Relaxed point defects in Ag2CdSiTe4 (I-4)

Each is one defect in a periodic cell, named by the atoms that it adds and removes. Nearby atoms may have rearranged, and its site needn't be the most stable one. Unless it was free, the lattice is the bulk crystal's, which may come from another functional.

One interstitial Ag atom (Ag13Cd6Si6Te24, charge +1), loosely relaxed in r2SCAN:
49
Lattice="-9.6122 3.2041 -6.1575 -3.2041 9.6122 6.1575 3.2041 9.6122 -6.1575" pbc="T T T"
Ag -6.393 9.65 -9.243
Si -3.232 12.843 -9.233
Ag -6.446 16.021 -9.233
Te -4.665 11.329 -7.797
Te -8.166 14.336 -7.772
Te -8.095 7.981 -7.745
Cd -6.406 12.832 -6.159
Cd -6.44 19.215 -6.184
Cd -6.394 6.43 -6.111
Ag -9.573 9.609 -6.082
Ag -3.224 9.673 -6.127
Cd -0.068 12.833 -6.144
Ag -9.597 16.026 -6.128
Ag -3.256 16.019 -6.147
Te -7.931 4.682 -4.516
Te -4.906 8.203 -4.494
Te 1.523 8.194 -4.523
Te -7.908 11.106 -4.482
Te -1.523 11.078 -4.481
Te -4.901 14.558 -4.488
Te -7.915 17.485 -4.504
Ag -3.365 19.077 -3.16
Si -6.452 9.607 -3.06
Si 0.015 9.63 -3.08
Ag -9.64 12.838 -3.07
Si -6.414 16.024 -3.081
Si 0.001 16.008 -3.069
Ag -3.26 6.44 -3.047
Ag -3.214 12.827 -3.034
Te -1.384 8.049 -1.662
Te -1.452 1.745 -1.635
Te -4.984 4.734 -1.631
Te -7.897 8.092 -1.638
Te -11.374 11.132 -1.646
Te -4.952 11.101 -1.601
Te -7.896 14.541 -1.644
Te -1.444 14.508 -1.624
Te -5.011 17.523 -1.572
Cd -3.112 9.518 -0.075
Ag -12.802 12.826 -0.008
Ag -6.383 12.938 -0.027
Cd -3.154 16.067 -0.028
Te -1.715 4.954 1.631
Te -4.702 7.84 1.608
Ag -4.914 11.2 1.595
Te -8.148 11.406 1.591
Te -1.721 11.404 1.652
Te -4.675 14.359 1.691
Si -3.158 12.903 3.143

Te in place of one Cd atom (Ag12Cd5Si6Te25, charge +1, atomic moments summing to 0.6 μB), relaxed in r2SCAN:
48
Lattice="-9.6122 3.2041 -6.1575 -3.2041 9.6122 6.1575 3.2041 9.6122 -6.1575" pbc="T T T"
Ag -6.483 9.536 -9.353
Te -4.503 11.164 -8.052
Te -8.191 14.461 -7.939
Te -8.153 7.938 -7.778
Te -6.754 12.355 -6.595
Cd -6.383 6.446 -6.159
Ag -3.194 9.613 -6.152
Ag -9.608 3.233 -6.142
Ag -9.599 9.58 -6.095
Ag -3.247 15.94 -6.05
Te -7.888 4.677 -4.539
Te -4.888 8.185 -4.498
Te 1.483 8.2 -4.539
Te -1.557 11.12 -4.535
Te -5 14.495 -4.528
Te -7.883 17.451 -4.549
Te -8.061 10.98 -4.238
Si -6.304 3.266 -3.165
Ag -9.506 6.527 -3.145
Si -0.064 9.632 -3.14
Ag -3.25 12.864 -3.075
Si -6.383 16.028 -3.072
Si -0.017 16.002 -3.059
Ag -3.167 6.468 -3.041
Si -6.367 9.579 -2.983
Ag -9.693 12.932 -2.931
Te -1.436 1.707 -1.638
Te -4.95 4.762 -1.637
Te -7.82 8.076 -1.553
Te -1.398 8.126 -1.595
Te -11.398 11.105 -1.601
Te -4.893 11.106 -1.6
Te -7.825 14.545 -1.599
Te -1.477 14.487 -1.623
Te -4.928 17.555 -1.645
Cd -3.222 3.202 -0.052
Cd -9.603 9.633 0.004
Cd -3.194 9.578 0.045
Ag -6.332 12.836 -0.024
Ag -0.012 12.811 0.021
Cd -3.22 16.016 0.01
Te -1.738 4.937 1.639
Te -8.033 11.383 1.591
Te -4.728 7.834 1.659
Te -1.705 11.374 1.656
Te -4.715 14.294 1.672
Ag -6.377 9.634 3.084
Si -3.201 12.841 3.088
